Relaxed point defects in Zr5N2 (C2/c)

Each is one defect in a periodic cell, named by the atoms that it adds and removes. Nearby atoms may have rearranged, and its site needn't be the most stable one. Unless it was free, the lattice is the bulk crystal's, which may come from another functional.

One interstitial H atom (HN12Zr30), relaxed in r2SCAN with the lattice free:
43
Lattice="-1.5259 5.5129 6.0738 8.7866 -13.7805 -6.0483 -3.0573 27.5564 12.1537" pbc="T T T"
Zr 3.52 -5.161 -2.191
Zr 7.63 -8.691 -1.476
Zr 4.482 -2.402 -0.794
Zr 5.721 -5.18 0.158
Zr 2.753 -0.374 0.843
N 4.771 -1.424 1.226
Zr 6.865 -2.349 1.57
Zr 6.869 3.161 1.572
N 1.698 1.336 1.869
Zr 3.696 2.386 2.241
H 6.179 1.415 2.675
Zr 0.748 3.08 2.944
Zr 4.973 -0.332 3.192
Zr 4.952 5.163 3.194
Zr 1.993 5.862 3.888
N 4.004 1.396 4.268
N 4.012 6.911 4.262
Zr 6.101 7.837 4.606
N 0.934 4.154 4.905
N 0.937 9.667 4.909
Zr 2.956 8.615 5.287
Zr -0.017 7.921 5.977
Zr -0.017 13.433 5.979
Zr 4.19 5.814 6.205
Zr 4.197 11.343 6.239
Zr 1.221 10.648 6.923
N 3.239 9.6 7.301
N 3.245 15.114 7.307
Zr 5.337 14.187 7.64
N 0.173 12.359 7.947
N 0.174 17.869 7.944
Zr 2.194 13.399 8.323
Zr -0.766 14.092 9.02
Zr -0.782 19.612 9.015
Zr 3.431 16.19 9.271
Zr 0.472 16.894 9.96
N 2.482 17.933 10.345
Zr -2.676 16.116 10.645
N -0.592 20.688 10.981
Zr 1.426 19.645 11.362
Zr -1.539 24.453 12.054
Zr -0.295 21.667 12.998
Zr 0.661 24.429 14.4

One interstitial P atom (N20PZr50), relaxed in r2SCAN with the lattice free:
71
Lattice="-8.8086 2.7723 6.0592 7.2736 8.366 -0.0034 3.0991 5.5852 -12.1337" pbc="T T T"
Zr 2.708 6.041 -10.634
Zr 6.829 13.575 -9.942
Zr 3.843 8.738 -9.282
Zr 0.782 8.009 -8.995
Zr 8.071 10.83 -8.972
Zr 5.085 11.539 -8.315
N -0.157 9.785 -7.938
N 7.107 12.571 -7.931
Zr 1.932 5.135 -7.598
Zr 1.954 10.685 -7.623
N 4.036 9.792 -7.293
N 4.058 15.377 -7.292
Zr -1.214 5.936 -6.914
Zr 6.051 8.775 -6.907
Zr -1.209 11.545 -6.926
Zr 3.11 7.986 -6.255
Zr 3.12 13.613 -6.267
Zr 0.04 8.638 -5.99
Zr -0.002 14.375 -5.954
Zr 7.282 11.516 -5.942
Zr -2.968 7.972 -5.276
Zr 4.315 10.777 -5.28
N -0.934 6.913 -4.875
N 6.328 9.739 -4.88
N -0.945 12.591 -4.921
Zr 1.228 11.83 -4.719
Zr 1.185 6.007 -4.573
N 3.307 12.55 -4.263
N 3.271 6.923 -4.25
N -4.002 9.724 -4.247
Zr -1.972 5.166 -3.881
Zr 5.308 7.973 -3.88
Zr -2.017 10.82 -3.863
P 0.301 9.798 -3.834
Zr -4.925 5.974 -3.187
Zr 2.399 8.691 -3.187
Zr 6.503 10.784 -2.9
Zr -0.839 7.882 -2.799
Zr 3.547 5.944 -2.233
Zr -3.76 8.768 -2.208
Zr 3.552 11.559 -2.237
N 5.564 7.009 -1.866
N -1.719 4.186 -1.843
N -1.79 9.762 -1.774
Zr 0.386 5.099 -1.528
Zr 0.364 10.681 -1.482
N 2.494 4.207 -1.22
N -4.778 6.982 -1.207
N 2.485 9.777 -1.217
Zr -2.76 5.944 -0.832
Zr 4.526 8.761 -0.841
Zr 1.546 2.427 -0.161
Zr -5.728 5.203 -0.171
Zr 1.538 7.983 -0.164
Zr -1.537 3.151 0.147
Zr -1.552 8.736 0.176
Zr 2.746 5.199 0.797
Zr -4.505 7.951 0.804
Zr 2.759 10.766 0.793
N -2.499 1.371 1.17
N -2.487 6.936 1.197
Zr -0.392 6.04 1.49
Zr -0.383 11.622 1.507
N -5.551 4.151 1.812
N 1.716 6.948 1.809
Zr -3.537 5.183 2.185
Zr -6.501 5.928 2.856
Zr 0.774 8.729 2.855
Zr -2.299 7.972 3.197
Zr -5.285 3.165 3.825
Zr -1.14 10.692 4.516

One interstitial O atom (N20OZr50), relaxed in r2SCAN with the lattice free:
71
Lattice="-8.774 2.783 6.033 7.2308 8.3356 0.0046 3.0815 5.5527 -12.0642" pbc="T T T"
Zr 2.684 6.005 -10.55
Zr 6.796 13.491 -9.883
Zr 3.824 8.757 -9.322
Zr 0.784 7.948 -8.873
Zr 8.003 10.733 -8.889
Zr 5.049 11.505 -8.209
N -0.163 9.74 -7.86
N 7.062 12.52 -7.862
Zr 1.928 10.636 -7.551
Zr 1.922 5.07 -7.546
N 4.014 9.723 -7.249
N 4.019 15.293 -7.225
Zr -1.199 5.943 -6.856
Zr 6.028 8.731 -6.857
Zr -1.191 11.502 -6.857
Zr 3.067 7.961 -6.217
Zr 3.072 13.511 -6.204
Zr 0.01 8.704 -5.867
Zr 7.235 11.475 -5.877
Zr 0.009 14.275 -5.855
Zr -2.952 7.93 -5.211
Zr 4.279 10.726 -5.213
N -0.932 6.917 -4.835
N 6.29 9.695 -4.846
N -0.947 12.492 -4.842
Zr 1.168 6.033 -4.535
Zr 1.163 11.585 -4.522
N 3.244 6.927 -4.213
N -3.979 9.714 -4.218
N 3.257 12.481 -4.206
Zr -1.957 5.159 -3.83
Zr 5.251 7.947 -3.84
Zr -1.943 10.711 -3.839
Zr -4.916 5.928 -3.186
Zr 2.306 8.721 -3.19
Zr 6.477 10.727 -2.856
Zr -0.756 7.947 -2.839
Zr 3.497 5.959 -2.185
Zr -3.727 8.723 -2.204
Zr 3.522 11.506 -2.189
N -1.681 4.174 -1.808
N 5.515 6.969 -1.819
N -1.712 9.747 -1.832
Zr 0.384 5.058 -1.472
Zr 0.382 10.652 -1.509
N 2.509 4.176 -1.227
N -4.755 6.966 -1.195
N 2.479 9.763 -1.191
Zr -2.747 5.943 -0.817
Zr 4.493 8.72 -0.816
Zr 1.556 2.373 -0.181
Zr -5.702 5.184 -0.168
Zr 1.541 7.973 -0.184
Zr -1.474 3.159 0.226
Zr -1.545 8.719 0.159
O 0.529 4.19 0.682
Zr 2.698 5.136 0.835
Zr -4.494 7.949 0.821
Zr 2.736 10.725 0.824
N -2.478 1.379 1.178
N -2.48 6.936 1.201
Zr -0.402 6.036 1.503
Zr -0.39 11.578 1.508
N -5.527 4.148 1.818
N 1.696 6.922 1.815
Zr -3.509 5.162 2.189
Zr -6.472 5.941 2.835
Zr 0.766 8.718 2.843
Zr -2.313 7.975 3.19
Zr -5.262 3.166 3.834
Zr -1.159 10.649 4.527

One interstitial F atom (FN20Zr50), relaxed in r2SCAN with the lattice free:
71
Lattice="-8.792 2.7865 6.0376 7.2397 8.3103 0.0128 3.0698 5.5373 -12.0895" pbc="T T T"
Zr 2.681 5.979 -10.581
Zr 6.784 13.447 -9.881
Zr 3.817 8.651 -9.227
Zr 0.742 7.938 -8.93
Zr 8.012 10.696 -8.905
Zr 5.024 11.453 -8.253
N -0.194 9.713 -7.887
N 7.056 12.465 -7.859
Zr 1.925 5.08 -7.574
Zr 1.899 10.612 -7.563
N 3.993 9.697 -7.245
N 3.997 15.255 -7.237
Zr -1.219 5.93 -6.877
Zr 5.986 8.682 -6.877
Zr -1.232 11.453 -6.875
Zr 3.041 7.916 -6.21
Zr 3.052 13.48 -6.201
Zr -0.008 8.673 -5.898
Zr -0.009 14.204 -5.902
Zr 7.18 11.51 -5.841
Zr -2.976 7.926 -5.235
Zr 4.259 10.686 -5.226
N -0.96 6.915 -4.858
N -0.965 12.448 -4.856
N 6.273 9.667 -4.847
Zr 1.131 5.977 -4.543
Zr 1.13 11.52 -4.525
N 3.247 6.873 -4.23
N -4.022 9.67 -4.225
N 3.227 12.436 -4.219
Zr -1.993 5.154 -3.859
Zr 5.27 7.899 -3.856
Zr -2.008 10.698 -3.865
Zr -4.969 5.9 -3.196
Zr 2.308 8.639 -3.201
Zr -0.78 7.946 -2.874
Zr 6.464 10.695 -2.863
Zr 3.523 5.892 -2.212
Zr -3.736 8.692 -2.207
Zr 3.499 11.454 -2.203
N -1.719 4.167 -1.841
N 5.533 6.926 -1.833
N -1.715 9.744 -1.82
Zr 0.443 10.544 -1.555
Zr 0.38 5.076 -1.524
N 2.475 4.16 -1.2
N -4.777 6.949 -1.202
N 2.482 9.678 -1.202
Zr -2.752 5.917 -0.834
Zr 4.486 8.67 -0.825
F -0.573 12.411 -0.697
Zr -5.715 5.2 -0.192
Zr 1.525 7.912 -0.165
Zr 1.525 2.401 -0.15
Zr -1.54 3.117 0.139
Zr -1.551 8.663 0.154
Zr 2.743 5.145 0.81
Zr -4.501 7.924 0.807
Zr 2.738 10.682 0.81
N -2.489 1.342 1.179
N -2.482 6.887 1.186
Zr -0.391 5.979 1.5
Zr -0.412 11.531 1.545
N -5.569 4.125 1.795
N 1.698 6.89 1.827
Zr -3.546 5.153 2.177
Zr -6.507 5.898 2.859
Zr 0.751 8.677 2.864
Zr -2.309 7.939 3.168
Zr -5.284 3.148 3.82
Zr -1.173 10.623 4.528

One interstitial B atom (BN20Zr50), relaxed in r2SCAN with the lattice free:
71
Lattice="-8.7912 2.7837 6.0526 7.2469 8.3422 0.0052 3.0916 5.5535 -12.0975" pbc="T T T"
Zr 2.71 6.024 -10.608
Zr 6.84 13.477 -9.889
Zr 3.873 8.697 -9.205
Zr 0.785 7.941 -8.871
Zr 5.092 11.488 -8.238
N -0.145 9.74 -7.86
N 7.103 12.508 -7.862
Zr 1.952 10.642 -7.558
Zr 1.934 5.065 -7.535
N 4.048 9.739 -7.227
N 4.074 15.306 -7.231
Zr -1.17 5.922 -6.862
Zr 6.062 8.699 -6.863
Zr -1.186 11.488 -6.865
Zr 3.097 7.963 -6.189
Zr 3.124 13.509 -6.186
Zr 0.035 8.701 -5.872
Zr 7.281 11.458 -5.877
Zr 0.029 14.236 -5.865
Zr -2.918 7.929 -5.216
Zr 4.32 10.707 -5.214
N -0.915 6.927 -4.842
N 6.342 9.686 -4.834
N -0.922 12.462 -4.849
Zr 1.185 6.02 -4.535
Zr 1.181 11.563 -4.521
N 3.282 6.913 -4.208
N -3.978 9.699 -4.216
N 3.277 12.473 -4.205
Zr 5.288 7.925 -3.854
Zr -1.954 5.181 -3.835
Zr -1.944 10.721 -3.827
Zr -4.928 5.923 -3.196
Zr 2.352 8.705 -3.153
Zr -0.742 13.509 -2.854
Zr -0.736 2.409 -2.812
Zr -0.728 7.965 -2.847
Zr 3.544 5.938 -2.192
Zr -3.703 8.721 -2.196
Zr 3.528 11.516 -2.194
N -1.687 4.191 -1.811
N 5.562 6.913 -1.832
N -1.69 9.736 -1.819
Zr 0.417 5.111 -1.509
Zr 0.403 10.655 -1.502
N 2.49 4.185 -1.202
N -4.752 6.974 -1.203
N 2.515 9.753 -1.177
Zr -2.733 5.955 -0.827
Zr 4.574 8.722 -0.813
B -0.445 1.358 -0.698
Zr 1.555 2.399 -0.156
Zr -5.683 5.185 -0.157
Zr 1.56 7.961 -0.161
Zr -1.521 3.194 0.229
Zr -1.508 8.699 0.18
Zr 2.765 5.168 0.825
Zr -4.476 7.944 0.824
Zr 2.753 10.714 0.845
N -2.457 6.909 1.197
N -2.514 1.371 1.263
Zr -0.354 6.015 1.516
Zr -0.35 11.583 1.501
N -5.518 4.141 1.836
N 1.736 6.911 1.833
Zr -3.507 5.166 2.214
Zr -6.451 5.937 2.841
Zr 0.802 8.684 2.871
Zr -2.291 7.915 3.189
Zr -5.248 3.163 3.844
Zr -1.139 10.542 4.499

One interstitial C atom (CN20Zr50), relaxed in r2SCAN with the lattice free:
71
Lattice="-8.7827 2.7761 6.0456 7.2446 8.3463 -0.0003 3.0964 5.5591 -12.0816" pbc="T T T"
Zr 2.698 5.996 -10.564
Zr 6.82 13.504 -9.893
Zr 3.834 8.754 -9.347
Zr 0.785 7.942 -8.87
Zr 8.011 10.738 -8.92
Zr 5.072 11.521 -8.218
N -0.148 9.741 -7.869
N 7.082 12.532 -7.875
Zr 1.93 5.072 -7.55
Zr 1.931 10.642 -7.54
N 4.024 9.745 -7.254
N 4.036 15.321 -7.23
Zr -1.194 5.941 -6.856
Zr 6.043 8.746 -6.868
Zr -1.173 11.51 -6.871
Zr 3.084 7.981 -6.22
Zr 3.089 13.528 -6.215
Zr 0.017 8.702 -5.873
Zr 7.26 11.487 -5.89
Zr 0.023 14.27 -5.862
Zr -2.935 7.931 -5.209
Zr 4.303 10.744 -5.217
N 6.313 9.704 -4.858
N -0.936 12.484 -4.854
N -0.918 6.913 -4.828
Zr 1.19 6.044 -4.554
Zr 1.18 11.579 -4.527
N 3.263 6.938 -4.224
N -3.978 9.71 -4.222
N 3.273 12.495 -4.212
Zr 5.272 7.953 -3.85
Zr -1.956 5.16 -3.832
Zr -1.935 10.708 -3.843
Zr -4.93 5.922 -3.192
Zr 2.322 8.729 -3.188
Zr 6.493 10.74 -2.871
Zr -0.743 7.955 -2.836
Zr 3.521 5.97 -2.197
Zr -3.721 8.712 -2.207
Zr 3.526 11.513 -2.204
N -1.679 4.175 -1.808
N 5.532 6.975 -1.825
N -1.707 9.753 -1.834
Zr 0.405 5.063 -1.454
Zr 0.395 10.66 -1.515
N 2.543 4.182 -1.265
N -4.754 6.956 -1.197
N 2.502 9.77 -1.189
Zr -2.755 5.948 -0.825
Zr 4.511 8.722 -0.815
Zr 1.538 2.382 -0.202
Zr -5.701 5.175 -0.169
Zr 1.549 7.991 -0.185
Zr -1.546 8.708 0.145
Zr -1.472 3.164 0.217
C 0.502 4.195 0.672
Zr 2.672 5.147 0.823
Zr -4.493 7.952 0.818
Zr 2.758 10.737 0.824
N -2.474 1.367 1.194
N -2.485 6.918 1.199
Zr -0.358 6.058 1.528
Zr -0.378 11.58 1.513
N -5.527 4.141 1.818
N 1.703 6.96 1.829
Zr -3.511 5.161 2.203
Zr -6.461 5.939 2.827
Zr 0.776 8.749 2.856
Zr -2.309 7.976 3.185
Zr -5.259 3.161 3.838
Zr -1.165 10.652 4.536

One interstitial Cl atom (ClN20Zr50), relaxed in r2SCAN with the lattice free:
71
Lattice="-8.8179 2.804 6.0573 7.2501 8.3394 0.0078 3.0861 5.5537 -12.1099" pbc="T T T"
Zr 2.693 6.006 -10.495
Zr 6.84 13.484 -9.893
Zr 3.858 8.693 -9.218
Zr 0.769 7.955 -8.893
Zr 5.095 11.47 -8.254
N -0.166 9.754 -7.868
N 7.107 12.513 -7.872
Zr 1.949 5.071 -7.55
Zr 1.946 10.649 -7.565
N 4.044 9.731 -7.241
N 4.073 15.263 -7.239
Zr -1.19 5.925 -6.87
Zr 6.062 8.703 -6.869
Zr -1.178 11.517 -6.865
Zr 3.088 7.966 -6.196
Zr 3.103 13.485 -6.197
Zr 0.013 8.707 -5.881
Zr 7.283 11.46 -5.907
Zr 0.026 14.265 -5.875
Zr -2.944 7.933 -5.226
Zr 4.302 10.721 -5.233
N 6.325 9.695 -4.86
N -0.935 6.922 -4.848
N -0.918 12.493 -4.845
Zr 1.17 6.018 -4.522
Zr 1.173 11.584 -4.529
N 3.265 6.92 -4.217
N -4.015 9.711 -4.226
N 3.264 12.481 -4.203
Zr 5.276 7.939 -3.853
Zr -1.977 5.178 -3.837
Zr -1.979 10.748 -3.844
Zr -4.934 5.946 -3.174
Zr 2.315 8.698 -3.172
Zr -0.724 2.468 -2.921
Zr -0.772 7.982 -2.856
Zr -0.752 13.538 -2.858
Zr 3.545 5.937 -2.2
Zr -3.734 8.733 -2.201
Zr 3.504 11.517 -2.198
N -1.702 4.196 -1.804
N 5.569 6.952 -1.821
N -1.715 9.761 -1.821
Zr 0.418 5.113 -1.512
Zr 0.381 10.663 -1.499
N 2.519 4.212 -1.185
N -4.764 6.979 -1.183
N 2.471 9.751 -1.183
Zr -2.732 5.986 -0.813
Zr 4.439 8.677 -0.799
Cl -0.493 1.341 -0.739
Zr 1.514 7.953 -0.157
Zr 1.64 2.456 -0.148
Zr -5.703 5.195 -0.148
Zr -1.527 8.731 0.184
Zr -1.63 3.277 0.262
Zr 2.802 5.185 0.828
Zr -4.504 7.968 0.831
Zr 2.726 10.722 0.851
N -2.482 6.956 1.209
N -2.541 1.377 1.261
Zr -0.386 6.012 1.521
Zr -0.382 11.592 1.529
N -5.541 4.159 1.845
N 1.735 6.898 1.831
Zr -3.522 5.182 2.215
Zr -6.489 5.952 2.867
Zr 0.805 8.657 2.856
Zr -2.317 7.953 3.194
Zr -5.272 3.174 3.861
Zr -1.049 10.482 4.443

One interstitial Cu atom (CuN20Zr50), relaxed in r2SCAN with the lattice free:
71
Lattice="-8.7656 2.7644 6.0312 7.2748 8.3513 0.0453 3.0316 5.5645 -12.1518" pbc="T T T"
Zr 2.674 5.996 -10.639
Zr 6.78 13.527 -9.907
Zr 3.811 8.681 -9.211
Zr 0.757 7.993 -9.076
Zr 8.005 10.793 -8.916
Zr 5.028 11.474 -8.272
N -0.203 9.741 -7.97
N 7.065 12.532 -7.894
Zr 1.885 5.153 -7.579
Zr 1.888 10.648 -7.583
N 4.002 15.32 -7.278
N 3.987 9.74 -7.232
Zr -1.292 5.857 -6.947
Zr 6.024 8.711 -6.867
Zr -1.236 11.461 -6.903
Zr 3.043 7.987 -6.151
Zr -0.056 8.447 -6.177
Zr 3.083 13.577 -6.225
Zr -0.013 14.301 -5.957
Zr 7.246 11.457 -5.915
Zr -2.971 7.945 -5.294
Zr 4.276 10.737 -5.228
N -0.969 6.845 -4.904
N -0.952 12.521 -4.894
N 6.297 9.694 -4.848
Zr 1.194 11.885 -4.619
Zr 1.144 5.952 -4.545
N -3.994 9.697 -4.253
N 3.248 6.862 -4.203
Cu 0.641 9.626 -4.21
N 3.278 12.521 -4.204
Zr -2 5.147 -3.884
Zr -1.966 10.737 -3.867
Zr 5.298 7.935 -3.84
Zr -4.93 5.974 -3.197
Zr 2.454 8.568 -3.024
Zr -0.799 7.904 -2.872
Zr 6.494 10.755 -2.883
Zr 3.566 5.88 -2.185
Zr -3.725 8.724 -2.232
Zr 3.538 11.516 -2.19
N -1.717 4.174 -1.855
N 5.578 6.968 -1.816
N -1.709 9.721 -1.842
Zr 0.388 5.094 -1.522
Zr 0.384 10.636 -1.524
N 2.491 4.175 -1.177
N -4.777 6.981 -1.217
N 2.506 9.756 -1.165
Zr -2.755 5.916 -0.837
Zr 4.543 8.708 -0.783
Zr -5.729 5.203 -0.18
Zr 1.542 2.43 -0.098
Zr 1.555 7.973 -0.096
Zr -1.517 3.111 0.1
Zr -1.513 8.666 0.133
Zr 2.779 5.172 0.847
Zr -4.475 7.933 0.797
Zr 2.783 10.737 0.832
N -2.473 1.344 1.163
N -2.459 6.898 1.184
Zr -0.374 5.962 1.527
Zr -0.362 11.543 1.506
N -5.544 4.122 1.786
N 1.725 6.898 1.859
Zr -3.526 5.168 2.182
Zr -6.486 5.865 2.88
Zr 0.78 8.663 2.903
Zr -2.259 7.948 3.182
Zr -5.258 3.11 3.795
Zr -1.103 10.68 4.543

One interstitial Co atom (CoN20Zr50), relaxed in r2SCAN with the lattice free:
71
Lattice="-8.7505 2.7791 6.0103 7.2529 8.3316 0.0615 2.9946 5.5514 -12.1364" pbc="T T T"
Zr 2.604 6.008 -10.594
Zr 6.719 13.477 -9.922
Zr 3.742 8.654 -9.165
Zr 0.587 8.121 -9.141
Zr 5.022 11.489 -8.257
N -0.25 9.805 -7.953
N 7.025 12.48 -7.891
Zr 1.879 4.83 -7.607
Co 1.889 7.112 -7.589
Zr 1.867 10.702 -7.584
N 3.99 9.802 -7.227
N 3.987 15.302 -7.242
Zr -1.21 5.948 -6.96
Zr 6.033 8.715 -6.863
Zr -1.289 11.488 -6.906
Zr 3.052 13.536 -6.193
Zr 3.155 8.132 -6.026
Zr 0.001 8.666 -6.01
Zr 7.214 11.444 -5.861
Zr -0.018 14.217 -5.933
Zr -3.001 7.961 -5.285
Zr 4.31 10.781 -5.205
N -0.952 6.933 -4.936
N -0.973 12.441 -4.897
N 6.301 9.668 -4.831
Zr 1.148 6.019 -4.591
Zr 1.138 11.505 -4.572
N 3.244 6.894 -4.182
N -4.061 9.7 -4.249
N 3.24 12.46 -4.217
Zr -1.972 5.188 -3.907
Zr -2.036 10.71 -3.882
Zr 5.272 7.954 -3.784
Zr -4.942 5.868 -3.259
Zr 2.279 8.658 -3.094
Zr -0.776 7.991 -2.956
Zr 6.482 10.763 -2.869
Zr -0.809 13.46 -2.933
Zr 3.528 5.915 -2.175
Zr -3.78 8.709 -2.228
Zr 3.531 11.475 -2.199
N -1.708 4.207 -1.886
N -1.734 9.729 -1.869
N 5.548 6.956 -1.78
Zr 0.381 5.136 -1.541
Zr 0.376 10.669 -1.526
N 2.455 4.191 -1.183
N -4.762 6.925 -1.232
N 2.473 9.741 -1.173
Zr -2.752 5.93 -0.865
Zr 4.494 8.693 -0.796
Zr -5.688 5.145 -0.174
Zr 1.499 2.437 -0.104
Zr 1.518 7.974 -0.104
Zr -1.528 3.122 0.06
Zr -1.528 8.673 0.089
Zr 2.756 5.166 0.843
Zr -4.467 7.947 0.793
Zr 2.732 10.715 0.816
N -2.485 1.344 1.145
N -2.464 6.921 1.166
Zr -0.384 5.975 1.52
Zr -0.374 11.527 1.519
N -5.544 4.133 1.798
N 1.714 6.897 1.854
Zr -3.552 5.238 2.173
Zr -6.49 5.923 2.83
Zr 0.797 8.678 2.931
Zr -2.254 7.994 3.148
Zr -5.29 3.188 3.823
Zr -1.116 10.68 4.571
